Relaxed structures from a DFT study of an N dangling bond (backed by two Si and one Ga) near the interface of Si3N4 on the polar faces of Al0.25Ga0.75N

They can include metastable forms and reference structures, such as a clean host or a free molecule. Learned potentials proposed many of the starting structures, and made any amorphous part.

A reaction's end (Al20Ga55H20N146Si50, net moment 1 μB), relaxed in r2SCAN:
291
Lattice="11.4786 0 0 -0.4415 11.4701 0 -0.3003 -0.2072 23.7841" pbc="T T T"
H 7.266 10.312 0.015
N 10.196 1.203 0.469
N 0.042 6.632 0.539
N 9.173 4.411 0.678
N 6.988 1.981 0.776
N 3.83 2.717 0.832
N 0.75 3.524 0.835
N 6.089 5.028 0.768
N 2.124 8.898 0.835
N 10.561 9.68 0.814
N 4.301 11.082 0.772
N 1.634 0.417 0.936
N 3.1 5.805 0.938
N 8.301 7.371 0.915
N 5.242 8.042 0.906
N 7.465 10.422 0.999
Ga 8.739 2.498 1.238
Al 0.403 1.679 1.349
Ga 10.138 7.857 1.328
Al 9.247 10.968 1.305
Ga 6.535 0.278 1.419
Ga 3.356 0.895 1.433
Ga 5.687 3.188 1.395
Ga 10.95 4.872 1.398
Ga 7.834 5.572 1.446
Al 4.761 6.269 1.449
Ga 1.791 7.048 1.372
Al 0.838 10.188 1.406
Ga 2.578 4.099 1.455
Ga 6.985 8.632 1.54
Ga 3.9 9.332 1.49
N 8.787 2.512 3.246
N 9.224 10.934 3.224
N 0.355 1.752 3.265
N 10.962 4.842 3.309
N 10.099 7.838 3.287
N 0.858 10.072 3.317
N 6.524 0.203 3.365
N 3.488 0.951 3.378
N 5.659 3.317 3.352
N 2.574 4.053 3.401
N 7.822 5.543 3.366
N 4.821 6.324 3.369
N 1.733 7.107 3.368
N 6.945 8.609 3.447
N 3.894 9.316 3.415
Ga 1.681 0.441 3.915
Ga 10.094 1.238 3.935
Ga 6.994 2.009 3.929
Ga 9.199 4.282 3.95
Al 3.039 5.824 3.926
Ga 10.543 9.645 3.924
Ga 3.9 2.749 3.985
Ga 0.802 3.514 3.963
Al 6.084 5.052 3.972
Ga -0.036 6.605 3.989
Ga 8.329 7.338 3.976
Al 5.213 8.073 4.012
Al 2.134 8.851 3.992
Ga 7.452 10.431 3.965
Ga 4.341 11.139 4.03
N 1.689 0.451 5.886
N 10.091 1.219 5.886
N 6.983 1.949 5.898
N 3.891 2.741 5.926
N 0.772 3.537 5.917
N 9.248 4.292 5.899
N 6.101 5.034 5.856
N 2.995 5.833 5.851
N -0.034 6.55 5.94
N 8.33 7.351 5.911
N 5.187 8.119 5.892
N 2.161 8.841 5.893
N 10.53 9.642 5.874
N 7.417 10.447 5.917
N 4.365 11.119 5.981
Al 6.543 0.206 6.532
Ga 8.756 2.49 6.511
Ga 5.665 3.249 6.535
Ga 2.567 4.04 6.526
Al 10.978 4.793 6.52
Ga 7.867 5.547 6.499
Ga 4.772 6.308 6.521
Al 1.718 7.085 6.492
Ga 10.108 7.865 6.53
Ga 6.972 8.635 6.504
Al 3.89 9.356 6.523
Ga 0.826 10.134 6.541
Ga 9.206 10.908 6.538
Ga 3.45 0.954 6.561
Ga 0.379 1.729 6.551
N 6.532 0.207 8.434
N 10.987 4.779 8.416
N 7.817 5.539 8.434
N 1.724 7.079 8.384
N 6.939 8.614 8.448
N 3.918 9.314 8.412
N 3.417 0.985 8.521
N 0.409 1.69 8.518
N 8.752 2.491 8.451
N 5.625 3.27 8.488
N 2.609 3.989 8.49
N 4.823 6.298 8.483
N 10.1 7.897 8.471
N 0.839 10.173 8.51
N 9.205 10.903 8.489
Ga 9.193 4.299 9.028
Ga -0.045 6.59 9.026
Ga 8.307 7.345 9.014
Al 5.217 8.075 9.031
Ga 10.081 1.224 9.107
Ga 6.974 1.992 9.101
Al 3.901 2.735 9.111
Ga 0.834 3.502 9.126
Al 6.1 5.009 9.066
Ga 3.019 5.797 9.091
Ga 2.148 8.845 9.108
Ga 7.421 10.399 9.085
Ga 4.306 11.121 9.068
Al 1.707 0.437 9.153
Ga 10.551 9.681 9.184
N 9.19 4.304 10.949
N -0.021 6.629 10.949
N 8.334 7.366 10.922
N 5.202 8.064 10.919
N 10.064 1.283 11.049
N 3.908 2.733 11.01
N 6.121 4.971 10.961
N 7.422 10.399 11.047
N 4.26 11.03 11.006
N 1.657 0.427 11.059
N 7.041 1.974 11.061
N 0.815 3.481 11.134
N 2.963 5.816 11.054
N 2.172 8.787 11.079
N 10.545 9.738 11.201
Ga 10.957 4.854 11.528
Ga 6.459 0.169 11.589
Al 0.347 1.686 11.647
Al 8.785 2.568 11.582
Ga 7.85 5.604 11.586
Ga 4.79 6.247 11.564
Ga 10.088 7.888 11.596
Ga 6.976 8.585 11.558
Al 3.922 9.253 11.6
Ga 3.442 0.932 11.717
Ga 5.683 3.198 11.731
Ga 2.619 4.014 11.732
Al 1.664 7.054 11.673
Ga 9.122 11.016 11.757
Ga 0.928 10.104 11.851
H 0.255 1.515 13.231
H 3.467 1 13.273
N 6.121 0.104 13.423
N 9.001 2.938 13.377
N 6.967 8.268 13.444
N 10.775 5.206 13.451
N 8.067 5.774 13.499
N 4.988 6.084 13.473
N 9.99 7.821 13.492
N 1.406 7.108 13.556
N 4.051 8.68 13.554
N 5.476 3.088 13.717
N 2.992 4.284 13.694
N 9.036 -0.001 13.798
N 1.545 9.796 13.814
H -0.038 4.538 13.866
Si 9.124 4.556 13.935
Si 8.391 7.414 14.002
Si 5.481 7.607 14.045
H 4.253 9.613 13.953
Si -0.226 6.836 14.113
Si 4.702 4.578 14.239
H 0.462 2.682 14.296
Si 2.378 8.33 14.319
Si 5.723 1.488 14.431
H 9.328 10.97 14.353
Si 6.964 11.221 14.486
Si 8.878 1.733 14.563
N 0.549 3.427 15.002
Si 0.895 10.601 15.104
N 7.325 1.405 15.189
Si 2.142 3.953 15.185
N 1.542 0.806 15.366
N 10.673 10.663 15.534
N 9.197 4.324 15.606
N 4.691 0.549 15.749
N 3.319 2.802 15.722
N 8.46 7.871 15.709
N 10.126 1.851 15.774
N 5.687 7.666 15.754
N 6.578 10.194 15.771
N -0.386 6.807 15.868
Si 10.614 3.478 16.032
N 4.752 4.84 15.967
N 2.808 8.051 16.01
Si -0.079 0.819 16.138
Si 3.046 1.199 16.105
H 9.016 5.116 16.208
N 1.963 5.305 16.263
Si 7.031 8.61 16.285
Si 9.798 7.599 16.748
Si 4.375 7.958 16.747
N 1.28 10.026 16.747
Si 5.265 10.91 16.75
H 6.445 2.105 16.943
Si 4.553 3.364 16.856
Si 0.494 5.784 17.015
Si 3.473 5.421 17.058
Si -0.368 10.209 17.152
N 4.238 9.614 17.361
N 11.083 4.232 17.469
Si 2.509 9.182 17.451
N 5.707 2.391 17.596
H 6.813 6.054 17.689
N 2.616 1.377 17.764
N 10.293 8.929 17.793
N -0.129 0.327 17.865
N 9.399 6.448 17.944
N 6.855 0.14 18.026
N 4.073 6.727 17.956
N 7.079 8.785 18.001
N 3.492 4.024 18.053
H 2.051 0.635 18.152
N 0.603 6.77 18.449
H 8.764 2.151 18.474
Si 7.927 6.003 18.648
Si 7.37 10.377 18.729
Si 2.672 2.744 18.789
Si 10.066 3.902 18.908
Si 5.923 1.287 19.014
N 9.651 2.22 18.969
N 8.358 4.44 19.199
Si 10.565 6.529 19.231
N 2.114 8.863 19.189
Si 10.366 0.698 19.272
N 8.978 10.687 19.355
Si 10.108 9.311 19.496
Si 6.504 8.142 19.568
Si 4.28 6.297 19.681
N 4.982 -0.048 19.81
N 1.296 3.04 19.816
Si 1.607 7.285 19.799
N 10.932 4.993 19.934
N 3.81 2.319 19.978
N 5.425 4.917 20.018
N 2.568 5.876 20.127
N 7.498 6.877 20.099
N 4.897 7.942 20.128
N 6.401 2.489 20.236
N 9.899 7.787 20.176
N 6.643 9.77 20.17
Si 7.112 4.057 20.297
N 2.143 0.335 20.351
N -0.026 9.901 20.449
Si 1.719 10.079 20.43
Si 1.126 4.666 20.469
Si 3.775 0.756 20.648
Si 4.894 3.384 20.613
Si 4.783 9.752 20.656
Si 1.127 1.608 20.903
N 10.988 0.948 20.993
H -0.386 10.715 20.965
Si 8.692 7.387 21.325
N 0.706 7.381 21.419
H 0.165 8.245 21.379
N 3.137 9.891 21.527
Si 7.26 10.108 21.77
N 8.366 0.296 22.01
N 7.347 4.334 22.036
N 0.776 4.838 22.182
N 9.546 6.04 22.216
N 8.203 8.759 22.177
H 7.564 0.841 22.349
N 4.07 0.953 22.328
N 4.506 3.659 22.269
N 5.53 10.161 22.259
Si 9.807 1.266 22.371
N 1.667 2.306 22.39
N 10.108 3.046 22.375
H 5.471 6.15 22.398
Si -0.162 6.251 22.502
Si 8.957 4.414 22.689
Si 5.764 4.759 22.8
Si 4.047 10.838 22.808
Si 3.421 2.422 22.896
Si 0.37 3.358 22.895
H 1.899 8.669 23.597
H 10.207 9.449 23.573
H 7.942 7.32 23.689
H 4.972 7.892 23.669

A reaction's end (Al20Ga55H22N146Si50, net moment 1 μB), relaxed in HSE06:
293
Lattice="11.4786 0 0 -0.4415 11.4701 0 -0.3003 -0.2072 23.7841" pbc="T T T"
H 7.297 10.303 0.019
N 10.199 1.205 0.471
N 0.041 6.634 0.536
N 9.174 4.413 0.677
N 6.992 1.981 0.797
N 3.832 2.718 0.832
N 0.752 3.526 0.835
N 6.09 5.028 0.766
N 2.125 8.9 0.845
N 10.564 9.682 0.827
N 4.305 11.079 0.769
N 8.306 7.373 0.921
N 5.245 8.042 0.915
N 1.637 0.417 0.954
N 3.101 5.807 0.96
N 7.471 10.42 1.005
Ga 8.743 2.5 1.242
Ga 10.141 7.859 1.336
Al 9.252 10.97 1.316
Ga 6.54 0.274 1.42
Ga 3.363 0.895 1.434
Al 0.406 1.68 1.354
Ga 5.688 3.191 1.397
Ga 10.952 4.874 1.395
Ga 7.834 5.574 1.445
Ga 1.79 7.051 1.376
Al 0.84 10.19 1.422
Ga 2.58 4.097 1.459
Al 4.764 6.269 1.456
Ga 6.988 8.631 1.548
Ga 3.902 9.331 1.494
N 8.792 2.513 3.249
N 9.227 10.934 3.233
N 0.358 1.754 3.27
N 10.964 4.844 3.308
N 10.102 7.837 3.294
N 0.862 10.072 3.328
N 6.528 0.201 3.367
N 3.495 0.952 3.38
N 5.662 3.318 3.355
N 2.576 4.052 3.404
N 7.826 5.544 3.367
N 4.827 6.325 3.375
N 1.734 7.108 3.372
N 3.899 9.317 3.419
N 6.949 8.609 3.454
Ga 1.688 0.443 3.913
Ga 10.097 1.239 3.938
Ga 6.998 2.009 3.926
Al 3.042 5.825 3.922
Ga 10.546 9.644 3.929
Ga 3.904 2.751 3.988
Ga 0.804 3.518 3.963
Ga 9.202 4.283 3.951
Al 6.088 5.051 3.975
Ga -0.033 6.604 3.993
Ga 8.33 7.337 3.98
Al 5.216 8.074 4.016
Al 2.14 8.85 3.997
Ga 7.453 10.431 3.97
Ga 4.346 11.139 4.034
N 1.695 0.452 5.886
N 10.095 1.219 5.888
N 6.988 1.95 5.897
N 3.896 2.741 5.928
N 0.776 3.537 5.918
N 9.251 4.293 5.9
N 6.107 5.034 5.859
N 3.001 5.833 5.85
N -0.031 6.551 5.942
N 8.334 7.351 5.915
N 5.193 8.119 5.895
N 2.166 8.842 5.897
N 10.533 9.643 5.878
N 7.422 10.447 5.92
N 4.37 11.12 5.983
Al 6.548 0.206 6.534
Ga 0.383 1.728 6.547
Ga 8.76 2.49 6.512
Ga 5.67 3.249 6.533
Ga 2.572 4.04 6.522
Al 10.982 4.793 6.52
Ga 7.871 5.548 6.501
Ga 4.776 6.309 6.519
Al 1.724 7.084 6.49
Ga 10.112 7.865 6.532
Ga 6.975 8.636 6.507
Al 3.896 9.355 6.524
Ga 0.831 10.135 6.54
Ga 9.21 10.908 6.541
Ga 3.454 0.954 6.561
N 6.538 0.208 8.437
N 10.991 4.78 8.416
N 7.822 5.54 8.436
N 1.731 7.08 8.382
N 3.924 9.314 8.414
N 3.424 0.984 8.52
N 0.413 1.688 8.513
N 8.757 2.491 8.451
N 5.632 3.27 8.486
N 2.616 3.991 8.487
N 4.828 6.298 8.481
N 10.103 7.897 8.472
N 6.944 8.615 8.451
N 0.843 10.171 8.509
N 9.209 10.902 8.491
Ga 9.197 4.298 9.026
Ga -0.039 6.593 9.02
Ga 8.311 7.345 9.016
Al 5.223 8.074 9.032
Al 1.712 0.436 9.149
Ga 10.085 1.223 9.104
Ga 6.979 1.993 9.102
Al 3.908 2.735 9.106
Ga 0.84 3.499 9.114
Al 6.105 5.01 9.068
Ga 3.025 5.8 9.088
Ga 2.154 8.845 9.105
Ga 7.425 10.399 9.088
Ga 4.314 11.12 9.067
Ga 10.556 9.681 9.186
N 9.199 4.304 10.948
N -0.014 6.633 10.943
N 8.34 7.366 10.924
N 5.208 8.061 10.921
N 10.069 1.281 11.045
N 3.916 2.732 11.004
N 6.126 4.971 10.962
N 4.27 11.028 11.005
N 1.664 0.423 11.052
N 7.045 1.976 11.061
N 0.822 3.48 11.116
N 2.968 5.817 11.052
N 2.177 8.788 11.076
N 7.426 10.398 11.052
N 10.55 9.738 11.203
Ga 10.971 4.855 11.512
Ga 6.466 0.169 11.594
Al 0.354 1.685 11.633
Al 8.792 2.568 11.577
Ga 7.857 5.603 11.585
Ga 4.796 6.246 11.566
Ga 10.093 7.886 11.597
Ga 6.981 8.582 11.563
Al 3.926 9.25 11.596
Ga 3.449 0.929 11.706
Ga 5.688 3.2 11.735
Ga 2.622 4.011 11.698
Al 1.668 7.057 11.672
Ga 0.933 10.103 11.85
Ga 9.127 11.017 11.756
H 0.275 1.509 13.217
H 3.478 1.001 13.268
N 6.129 0.118 13.429
N 9.015 2.936 13.371
N 10.809 5.204 13.431
N 6.97 8.252 13.447
N 8.089 5.764 13.495
N 4.986 6.08 13.477
N 9.994 7.812 13.492
N 1.413 7.111 13.556
N 4.055 8.677 13.554
N 5.466 3.092 13.721
N 2.989 4.285 13.683
N 9.038 0.008 13.806
N 1.547 9.796 13.815
H -0.015 4.534 13.857
Si 9.167 4.558 13.907
H 4.26 9.608 13.95
Si 8.396 7.403 14.004
Si 5.483 7.601 14.046
Si -0.217 6.834 14.11
Si 4.701 4.579 14.245
H 0.5 2.655 14.303
Si 2.382 8.333 14.316
Si 5.72 1.494 14.439
H 9.326 10.979 14.361
Si 6.966 11.237 14.495
Si 8.888 1.739 14.562
N 0.577 3.41 14.995
Si 0.898 10.595 15.109
N 7.33 1.417 15.192
Si 2.154 3.954 15.199
N 1.543 0.797 15.372
N 10.678 10.659 15.538
N 9.297 4.352 15.568
N 4.692 0.548 15.746
N 3.325 2.792 15.701
N 8.459 7.868 15.71
N 10.141 1.853 15.771
N 5.689 7.663 15.757
N 6.58 10.199 15.773
N -0.389 6.81 15.867
Si 10.656 3.469 16.025
N 4.691 4.845 15.969
N 2.811 8.051 16.009
Si -0.074 0.811 16.141
Si 3.046 1.198 16.109
H 9.105 5.131 16.177
N 1.943 5.308 16.26
Si 7.032 8.614 16.283
H 7.351 4.029 16.418
H 6.808 4.53 16.464
Si 9.797 7.599 16.748
Si 4.377 7.959 16.747
N 1.28 10.021 16.749
Si 5.264 10.912 16.75
Si 4.511 3.361 16.862
H 6.384 2.085 16.959
Si 0.476 5.784 17.017
Si 3.442 5.43 17.068
Si -0.365 10.206 17.155
Si 2.511 9.177 17.447
N 4.237 9.613 17.355
N -0.388 4.229 17.473
N 5.639 2.36 17.604
N 2.602 1.387 17.762
H 6.789 6.133 17.751
N 10.291 8.928 17.793
N -0.131 0.323 17.866
N 9.401 6.445 17.946
N 6.837 0.144 18.03
N 4.057 6.733 17.959
N 7.079 8.793 18.002
N 3.463 4.032 18.061
H 2.051 0.638 18.155
N 0.599 6.772 18.448
H 8.748 2.159 18.527
Si 7.931 6.02 18.669
Si 7.361 10.385 18.726
Si 2.663 2.742 18.798
Si 10.066 3.91 18.904
Si 5.892 1.287 19.018
N 9.658 2.228 18.971
N 8.355 4.45 19.203
Si 10.565 6.535 19.235
N 2.115 8.861 19.186
Si 10.368 0.701 19.273
N 8.973 10.694 19.35
Si 10.102 9.317 19.49
Si 6.505 8.146 19.567
Si 4.275 6.301 19.68
N 4.975 -0.053 19.816
N 1.294 3.043 19.828
Si 1.602 7.285 19.794
N 10.932 4.998 19.934
N 3.809 2.311 19.979
N 5.42 4.921 20.026
N 2.563 5.88 20.128
N 7.5 6.887 20.117
N 4.897 7.946 20.123
N 6.393 2.498 20.226
N 9.894 7.795 20.177
N 6.64 9.775 20.169
Si 7.104 4.066 20.296
N 2.137 0.336 20.351
N -0.026 9.904 20.438
Si 1.718 10.079 20.422
Si 1.124 4.673 20.47
Si 4.891 3.383 20.612
Si 3.768 0.748 20.656
Si 4.783 9.756 20.654
Si 1.126 1.612 20.907
N 10.988 0.947 20.998
H -0.383 10.717 20.954
Si 8.692 7.396 21.331
N 0.694 7.376 21.404
H 0.148 8.235 21.355
N 3.137 9.902 21.52
Si 7.261 10.111 21.768
N 8.37 0.295 22.018
N 7.346 4.334 22.034
N 0.772 4.839 22.183
N 9.544 6.043 22.217
N 8.203 8.767 22.182
H 7.566 0.844 22.337
N 4.064 0.951 22.332
N 4.506 3.653 22.268
N 5.53 10.163 22.254
Si 9.81 1.265 22.377
N 1.666 2.307 22.395
N 10.108 3.045 22.382
H 5.463 6.145 22.397
Si -0.169 6.248 22.497
Si 8.957 4.416 22.69
Si 5.762 4.756 22.796
Si 4.049 10.837 22.805
Si 3.42 2.421 22.896
Si 0.367 3.358 22.896
H 1.893 8.68 23.609
H 10.213 9.456 23.589
H 7.951 7.326 23.697
H 4.976 7.885 23.681

A reaction's end (Al20Ga55H22N146Si50, net moment 1 μB), relaxed in HSE06:
293
Lattice="11.4786 0 0 -0.4415 11.4701 0 -0.3003 -0.2072 23.7841" pbc="T T T"
H 7.296 10.318 0.022
N 10.199 1.202 0.475
N 0.04 6.633 0.535
N 9.174 4.41 0.679
N 6.992 1.981 0.802
N 3.832 2.716 0.833
N 0.751 3.524 0.837
N 6.09 5.028 0.765
N 2.124 8.902 0.847
N 10.564 9.683 0.829
N 4.306 11.077 0.772
N 8.306 7.374 0.921
N 5.245 8.043 0.916
N 1.637 0.417 0.959
N 3.101 5.808 0.964
N 7.472 10.422 1.008
Ga 8.744 2.499 1.244
Ga 10.141 7.859 1.335
Al 9.252 10.971 1.32
Ga 6.539 0.275 1.424
Ga 3.364 0.895 1.436
Al 0.406 1.68 1.357
Ga 5.688 3.192 1.398
Ga 10.952 4.874 1.394
Ga 7.834 5.575 1.442
Ga 1.788 7.052 1.375
Al 0.84 10.191 1.425
Ga 2.579 4.096 1.458
Al 4.764 6.269 1.455
Ga 6.989 8.632 1.546
Ga 3.902 9.33 1.497
N 9.229 10.938 3.237
N 0.359 1.758 3.273
N 8.793 2.517 3.253
N 10.965 4.848 3.308
N 10.103 7.842 3.295
N 0.862 10.077 3.332
N 6.528 0.205 3.372
N 3.495 0.956 3.383
N 5.663 3.322 3.357
N 2.576 4.055 3.405
N 7.827 5.548 3.366
N 4.828 6.33 3.375
N 1.734 7.114 3.372
N 3.899 9.322 3.422
N 6.95 8.614 3.453
Ga 1.688 0.448 3.917
Ga 10.099 1.243 3.942
Ga 6.999 2.014 3.928
Al 3.042 5.83 3.92
Ga 10.548 9.648 3.932
Ga 3.905 2.756 3.989
Ga 0.804 3.522 3.965
Ga 9.204 4.288 3.951
Al 6.09 5.056 3.975
Ga -0.032 6.609 3.993
Ga 8.332 7.342 3.979
Al 5.217 8.079 4.015
Al 2.14 8.855 3.998
Ga 7.455 10.436 3.971
Ga 4.346 11.144 4.036
N 3.001 5.843 5.848
N 1.696 0.461 5.891
N 10.098 1.227 5.895
N 6.99 1.958 5.901
N 3.897 2.75 5.93
N 0.776 3.544 5.92
N 9.254 4.3 5.901
N 6.109 5.043 5.86
N -0.03 6.559 5.943
N 8.337 7.36 5.915
N 5.194 8.129 5.895
N 2.166 8.852 5.899
N 10.537 9.651 5.883
N 7.424 10.455 5.922
N 4.37 11.129 5.986
Al 6.55 0.213 6.532
Ga 8.763 2.498 6.513
Ga 5.67 3.258 6.533
Ga 2.571 4.052 6.521
Al 10.984 4.801 6.524
Ga 7.875 5.557 6.498
Ga 4.775 6.32 6.515
Al 1.724 7.094 6.491
Ga 10.114 7.873 6.534
Ga 6.977 8.644 6.505
Al 3.896 9.365 6.524
Ga 0.833 10.146 6.548
Ga 9.212 10.917 6.544
Ga 3.454 0.964 6.563
Ga 0.387 1.737 6.556
N 6.539 0.216 8.437
N 10.993 4.789 8.42
N 7.829 5.552 8.434
N 1.729 7.095 8.381
N 6.948 8.625 8.45
N 3.924 9.328 8.414
N 3.425 1 8.525
N 0.418 1.699 8.527
N 8.759 2.501 8.455
N 5.634 3.283 8.491
N 2.613 4.007 8.482
N 4.829 6.314 8.475
N 10.107 7.91 8.475
N 0.848 10.19 8.52
N 9.213 10.914 8.496
Ga 9.201 4.309 9.03
Ga -0.036 6.603 9.024
Ga 8.315 7.358 9.017
Al 5.225 8.089 9.029
Ga 10.089 1.235 9.109
Ga 6.983 1.998 9.093
Al 3.9 2.757 9.102
Ga 0.846 3.514 9.129
Al 6.108 5.032 9.051
Ga 3.023 5.814 9.09
Ga 2.156 8.856 9.109
Ga 7.428 10.408 9.086
Ga 4.313 11.133 9.065
Al 1.719 0.452 9.166
Ga 10.561 9.693 9.191
N 6.13 4.999 10.945
N -0.016 6.642 10.948
N 8.344 7.38 10.925
N 5.213 8.084 10.917
N 3.905 2.764 11.002
N 9.198 4.312 10.954
N 2.966 5.841 11.037
N 7.432 10.41 11.05
N 4.267 11.046 11.005
N 1.688 0.45 11.089
N 10.069 1.294 11.053
N 7.04 1.98 11.064
N 0.822 3.495 11.125
N 2.179 8.806 11.078
N 10.559 9.753 11.21
Ga 10.973 4.865 11.522
Ga 6.466 0.167 11.594
Al 0.355 1.707 11.645
Al 8.788 2.578 11.579
Ga 5.67 3.228 11.63
Ga 7.862 5.619 11.582
Ga 4.784 6.27 11.557
Ga 10.099 7.898 11.604
Ga 6.984 8.594 11.566
Al 3.928 9.264 11.601
Ga 3.477 0.965 11.704
Al 1.67 7.072 11.676
Ga 2.605 4.056 11.779
Ga 9.133 11.026 11.754
Ga 0.944 10.116 11.866
H 0.239 1.505 13.223
H 3.707 1.119 13.286
N 6.097 0.024 13.427
N 8.945 2.946 13.387
N 10.806 5.199 13.448
N 8.082 5.766 13.495
N 5.011 6.102 13.454
N 1.39 7.157 13.548
N 9.988 7.811 13.496
N 6.977 8.273 13.453
N 4.055 8.687 13.555
N 5.569 3.139 13.734
N 2.948 4.28 13.656
N 9.022 0.003 13.809
N 1.571 9.832 13.816
H -0.01 4.534 13.873
Si 9.164 4.567 13.922
H 4.262 9.619 13.946
H 6.537 3.396 13.956
Si 8.393 7.408 14.008
Si 5.486 7.612 14.043
Si -0.216 6.84 14.115
Si 4.545 4.654 14.213
H 0.462 2.641 14.305
Si 2.381 8.347 14.315
H 9.319 10.98 14.361
Si 5.612 1.354 14.458
Si 6.956 11.193 14.49
Si 8.845 1.724 14.568
N 0.564 3.384 15.006
Si 2.179 3.908 15.125
Si 0.898 10.604 15.113
N 7.266 1.388 15.152
N 1.528 0.805 15.384
N 10.674 10.653 15.534
N 9.243 4.338 15.589
N 3.371 2.745 15.708
N 8.459 7.856 15.715
N 4.66 0.475 15.77
N 10.104 1.841 15.768
N 5.685 7.656 15.755
N 6.586 10.181 15.79
N 4.673 4.848 15.945
N -0.391 6.793 15.868
Si 10.634 3.457 16.024
N 2.804 8.048 16.006
Si -0.095 0.809 16.138
Si 3.026 1.185 16.146
H 7.052 4.123 16.244
H 9.098 5.133 16.194
N 1.934 5.256 16.253
Si 7.03 8.591 16.292
Si 9.801 7.586 16.75
Si 4.368 7.933 16.747
Si 4.528 3.354 16.844
N 1.281 10.022 16.751
Si 5.266 10.87 16.778
H 6.393 2.052 16.938
Si 0.483 5.754 17.008
Si 3.422 5.403 17.06
Si -0.368 10.201 17.153
Si 2.507 9.163 17.448
N 4.239 9.579 17.378
N 11.07 4.213 17.471
N 5.664 2.35 17.589
H 6.802 6.066 17.706
N 2.587 1.362 17.79
N 10.294 8.918 17.791
N -0.147 0.316 17.863
N 9.399 6.433 17.943
N 6.837 0.125 18.036
N 4.043 6.709 17.954
N 7.077 8.773 18.008
N 3.487 4.014 18.063
H 2.02 0.63 18.188
N 0.599 6.75 18.441
H 8.741 2.146 18.529
Si 7.928 5.998 18.653
Si 7.362 10.365 18.733
Si 2.671 2.735 18.799
Si 10.06 3.893 18.906
Si 5.895 1.281 19.017
N 9.648 2.212 18.98
N 8.353 4.434 19.201
Si 10.565 6.517 19.229
N 2.107 8.848 19.186
Si 10.361 0.688 19.278
N 8.972 10.676 19.355
Si 10.104 9.301 19.49
Si 6.498 8.128 19.57
Si 4.268 6.283 19.673
N 4.975 -0.064 19.817
N 1.299 3.034 19.829
Si 1.599 7.269 19.788
N 10.929 4.982 19.934
N 3.813 2.297 19.982
N 5.42 4.91 20.029
N 2.558 5.865 20.128
N 7.496 6.865 20.104
N 4.891 7.929 20.122
N 6.394 2.488 20.227
N 9.893 7.778 20.171
N 6.636 9.756 20.172
Si 7.102 4.058 20.296
N 2.135 0.322 20.362
N -0.029 9.893 20.44
Si 1.716 10.066 20.425
Si 1.123 4.662 20.47
Si 4.892 3.371 20.614
Si 3.767 0.735 20.657
Si 4.78 9.742 20.655
Si 1.126 1.603 20.908
N 10.987 0.938 21
H -0.386 10.706 20.955
Si 8.689 7.377 21.322
H 0.146 8.224 21.35
N 0.692 7.365 21.401
N 3.137 9.89 21.521
Si 7.26 10.093 21.77
N 8.373 0.277 22.023
N 7.345 4.325 22.035
N 0.77 4.83 22.184
N 9.542 6.031 22.215
N 8.197 8.744 22.179
H 7.567 0.826 22.339
N 4.064 0.942 22.334
N 4.506 3.645 22.27
N 5.529 10.15 22.256
Si 9.81 1.255 22.378
N 1.665 2.299 22.397
N 10.106 3.035 22.384
H 5.463 6.141 22.395
Si -0.17 6.24 22.494
Si 8.956 4.406 22.689
Si 5.761 4.751 22.794
Si 4.05 10.829 22.806
Si 3.419 2.414 22.896
Si 0.366 3.35 22.897
H 1.892 8.683 23.611
H 10.216 9.458 23.591
H 7.953 7.331 23.696
H 4.974 7.887 23.681
